Relaxed surfaces of Mn2RuAg (P4/nmm)

Miller indices refer to the conventional cell with roughly a = 2.8 Å, c = 14.6 Å. A slab's termination, or an adsorbate's site, needn't be the most stable one. Unless it was free, the lattice is the bulk crystal's, which may come from another functional.

A (001) slab (4 Ag, 8 Mn and 4 Ru atoms), relaxed in RPBE:
16
Lattice="3.9626 0 0 0 3.9779 0 0 0 27.3917" pbc="T T F"
Ag 1.981 0.994 7.248
Ag 0 2.983 7.248
Mn 0 0.994 9.342
Mn 1.981 2.983 9.342
Ru 1.981 0.994 11.081
Ru 0 2.983 11.081
Mn 0 0.994 12.779
Mn 1.981 2.983 12.779
Mn 1.981 0.994 14.613
Mn 0 2.983 14.613
Ru 0 0.994 16.31
Ru 1.981 2.983 16.31
Mn 1.981 0.994 18.05
Mn 0 2.983 18.05
Ag 0 0.994 20.144
Ag 1.981 2.983 20.144

A (001) slab with H added as an adsorbate (16 Ag, 1 H, 32 Mn and 16 Ru atoms, net moment 0.5 μB), relaxed in RPBE with the first 32 atoms held:
65
Lattice="0 7.9558 0 -7.9253 -3.9779 0 0 0 27.3917" pbc="T T F"
Ag -5.944 -2.983 5.998
Ag -3.963 -0.994 5.998
Ag -5.944 0.994 5.998
Ag -1.981 0.994 5.998
Ag -3.963 2.983 5.998
Ag 0 2.983 5.998
Ag -1.981 4.972 5.998
Ag 0 6.961 5.998
Mn -5.944 -0.994 8.092
Mn -1.981 -0.994 8.092
Mn -3.963 0.994 8.092
Mn 0 0.994 8.092
Mn -5.944 2.983 8.092
Mn -1.981 2.983 8.092
Mn -3.963 4.972 8.092
Mn 0 4.972 8.092
Ru -5.944 -2.983 9.831
Ru -3.963 -0.994 9.831
Ru -5.944 0.994 9.831
Ru -1.981 0.994 9.831
Ru -3.963 2.983 9.831
Ru 0 2.983 9.831
Ru -1.981 4.972 9.831
Ru 0 6.961 9.831
Mn -5.944 -0.994 11.529
Mn -1.981 -0.994 11.529
Mn -3.963 0.994 11.529
Mn 0 0.994 11.529
Mn -5.944 2.983 11.529
Mn -1.981 2.983 11.529
Mn -3.963 4.972 11.529
Mn 0 4.972 11.529
Mn -5.948 -2.985 13.355
Mn -3.956 -0.994 13.356
Mn -5.948 0.996 13.355
Mn -1.977 0.993 13.355
Mn -3.97 2.983 13.356
Mn 0 2.983 13.361
Mn -1.977 4.974 13.355
Mn 0 6.961 13.359
Ru -5.939 -0.994 15.043
Ru -3.963 0.995 15.041
Ru -1.986 2.983 15.043
Ru -3.963 4.972 15.041
Ru 0 0.999 15.059
Ru -5.947 2.983 15.056
Ru 0 4.968 15.059
Ru -1.978 6.961 15.056
Mn -5.933 -2.967 16.778
Mn -3.951 -0.994 16.797
Mn -5.933 0.978 16.778
Mn -1.993 1.011 16.778
Mn -3.974 2.984 16.797
Mn 0 2.983 16.817
Mn -1.993 4.956 16.778
Mn 0 6.961 16.781
Ag -5.94 -0.994 18.879
Ag -1.991 -0.994 18.885
Ag -3.963 0.995 18.872
Ag 0 1.002 18.886
Ag -5.934 2.984 18.885
Ag -1.985 2.984 18.879
Ag -3.963 4.973 18.872
Ag 0 4.964 18.887
H 0 6.961 19.399

A (001) slab with H added as an adsorbate (16 Ag, 1 H, 32 Mn and 16 Ru atoms), relaxed in RPBE with the first 32 atoms held:
65
Lattice="0 7.9558 0 -7.9253 -3.9779 0 0 0 27.3917" pbc="T T F"
Ag -5.944 -2.983 5.998
Ag -3.963 -0.994 5.998
Ag -5.944 0.994 5.998
Ag -1.981 0.994 5.998
Ag -3.963 2.983 5.998
Ag 0 2.983 5.998
Ag -1.981 4.972 5.998
Ag 0 6.961 5.998
Mn -5.944 -0.994 8.092
Mn -1.981 -0.994 8.092
Mn -3.963 0.994 8.092
Mn 0 0.994 8.092
Mn -5.944 2.983 8.092
Mn -1.981 2.983 8.092
Mn -3.963 4.972 8.092
Mn 0 4.972 8.092
Ru -5.944 -2.983 9.831
Ru -3.963 -0.994 9.831
Ru -5.944 0.994 9.831
Ru -1.981 0.994 9.831
Ru -3.963 2.983 9.831
Ru 0 2.983 9.831
Ru -1.981 4.972 9.831
Ru 0 6.961 9.831
Mn -5.944 -0.994 11.529
Mn -1.981 -0.994 11.529
Mn -3.963 0.994 11.529
Mn 0 0.994 11.529
Mn -5.944 2.983 11.529
Mn -1.981 2.983 11.529
Mn -3.963 4.972 11.529
Mn 0 4.972 11.529
Mn -3.964 -0.994 13.361
Mn -5.945 0.992 13.363
Mn -1.98 0.994 13.361
Mn -3.963 2.982 13.362
Mn -0.004 2.983 13.363
Mn -5.94 4.973 13.363
Mn -1.98 4.973 13.362
Mn 0 6.964 13.364
Ru -7.924 -2.987 15.056
Ru -5.945 -0.991 15.056
Ru -1.986 -0.993 15.057
Ru -3.958 0.993 15.057
Ru -5.942 2.975 15.057
Ru -1.988 2.983 15.057
Ru -3.956 4.973 15.056
Ru -0.002 4.981 15.057
Mn -7.923 -0.991 16.784
Mn -3.98 -0.987 16.812
Mn -5.939 0.981 16.811
Mn -1.965 0.986 16.811
Mn -3.965 2.98 16.801
Mn -5.946 4.969 16.785
Mn -1.979 4.977 16.8
Mn -0.004 6.976 16.813
Ag -1.978 -0.981 18.896
Ag -3.965 0.981 18.896
Ag -5.931 2.97 18.89
Ag -1.997 2.979 18.886
Ag -3.947 4.977 18.887
Ag -0.013 4.987 18.889
Ag -7.917 -2.978 18.963
Ag -5.953 -0.999 18.963
H -6.963 -1.96 20.15

A (001) slab with N added as an adsorbate (16 Ag, 32 Mn, 1 N and 16 Ru atoms, net moment 0.3 μB), relaxed in RPBE with the first 32 atoms held:
65
Lattice="0 7.9558 0 -7.9253 -3.9779 0 0 0 27.3917" pbc="T T F"
Ag -5.944 -2.983 5.998
Ag -3.963 -0.994 5.998
Ag -5.944 0.994 5.998
Ag -1.981 0.994 5.998
Ag -3.963 2.983 5.998
Ag 0 2.983 5.998
Ag -1.981 4.972 5.998
Ag 0 6.961 5.998
Mn -5.944 -0.994 8.092
Mn -1.981 -0.994 8.092
Mn -3.963 0.994 8.092
Mn 0 0.994 8.092
Mn -5.944 2.983 8.092
Mn -1.981 2.983 8.092
Mn -3.963 4.972 8.092
Mn 0 4.972 8.092
Ru -5.944 -2.983 9.831
Ru -3.963 -0.994 9.831
Ru -5.944 0.994 9.831
Ru -1.981 0.994 9.831
Ru -3.963 2.983 9.831
Ru 0 2.983 9.831
Ru -1.981 4.972 9.831
Ru 0 6.961 9.831
Mn -5.944 -0.994 11.529
Mn -1.981 -0.994 11.529
Mn -3.963 0.994 11.529
Mn 0 0.994 11.529
Mn -5.944 2.983 11.529
Mn -1.981 2.983 11.529
Mn -3.963 4.972 11.529
Mn 0 4.972 11.529
Mn -1.981 0.994 13.349
Mn -5.943 -2.983 13.36
Mn -3.962 -0.996 13.368
Mn -5.945 0.994 13.36
Mn -3.962 2.985 13.368
Mn -0.001 2.985 13.368
Mn -1.981 4.972 13.363
Mn -0.001 6.96 13.368
Ru -3.962 0.994 15.049
Ru -0.001 0.994 15.049
Ru -5.944 -0.994 15.059
Ru -7.922 0.994 15.064
Ru -5.944 2.983 15.059
Ru -1.981 2.985 15.054
Ru -3.965 4.972 15.064
Ru -1.981 6.96 15.054
Mn -5.957 -2.983 16.815
Mn -3.96 -0.995 16.806
Mn -5.931 0.994 16.815
Mn -1.981 0.994 16.834
Mn -3.96 2.984 16.806
Mn -0.003 2.984 16.806
Mn -1.981 4.972 16.826
Mn -0.003 6.961 16.806
Ag -7.886 -2.983 18.937
Ag -5.944 -0.995 18.89
Ag -7.911 0.994 18.892
Ag -4.002 0.994 18.937
Ag -5.944 2.983 18.89
Ag -1.981 3.023 18.93
Ag -3.977 4.972 18.892
Ag -1.981 6.921 18.93
N -1.981 0.994 19.75

A (001) slab (16 Ag, 32 Mn and 16 Ru atoms), relaxed in RPBE with the first 32 atoms held:
64
Lattice="0 7.9558 0 -7.9253 -3.9779 0 0 0 27.3917" pbc="T T F"
Ag -5.944 -2.983 5.998
Ag -3.963 -0.994 5.998
Ag -5.944 0.994 5.998
Ag -1.981 0.994 5.998
Ag -3.963 2.983 5.998
Ag 0 2.983 5.998
Ag -1.981 4.972 5.998
Ag 0 6.961 5.998
Mn -5.944 -0.994 8.092
Mn -1.981 -0.994 8.092
Mn -3.963 0.994 8.092
Mn 0 0.994 8.092
Mn -5.944 2.983 8.092
Mn -1.981 2.983 8.092
Mn -3.963 4.972 8.092
Mn 0 4.972 8.092
Ru -5.944 -2.983 9.831
Ru -3.963 -0.994 9.831
Ru -5.944 0.994 9.831
Ru -1.981 0.994 9.831
Ru -3.963 2.983 9.831
Ru 0 2.983 9.831
Ru -1.981 4.972 9.831
Ru 0 6.961 9.831
Mn -5.944 -0.994 11.529
Mn -1.981 -0.994 11.529
Mn -3.963 0.994 11.529
Mn 0 0.994 11.529
Mn -5.944 2.983 11.529
Mn -1.981 2.983 11.529
Mn -3.963 4.972 11.529
Mn 0 4.972 11.529
Mn -5.944 -2.983 13.356
Mn -3.963 -0.994 13.355
Mn -5.944 0.994 13.356
Mn -1.981 0.994 13.356
Mn -3.963 2.983 13.355
Mn 0 2.983 13.355
Mn -1.981 4.972 13.356
Mn 0 6.961 13.355
Ru -5.944 -0.994 15.048
Ru -1.981 -0.995 15.047
Ru -3.963 0.994 15.047
Ru 0 0.994 15.047
Ru -5.944 2.983 15.048
Ru -1.981 2.984 15.047
Ru -3.962 4.972 15.048
Ru 0 4.972 15.048
Mn -5.943 -2.983 16.789
Mn -3.962 -0.995 16.789
Mn -5.945 0.994 16.789
Mn -1.981 0.994 16.788
Mn -3.962 2.984 16.789
Mn 0 2.984 16.789
Mn -1.981 4.972 16.789
Mn 0 6.961 16.789
Ag -5.944 -0.994 18.88
Ag -1.981 -0.993 18.879
Ag -3.962 0.994 18.879
Ag 0 0.994 18.879
Ag -5.944 2.983 18.88
Ag -1.981 2.982 18.879
Ag -3.962 4.972 18.88
Ag 0 4.972 18.88
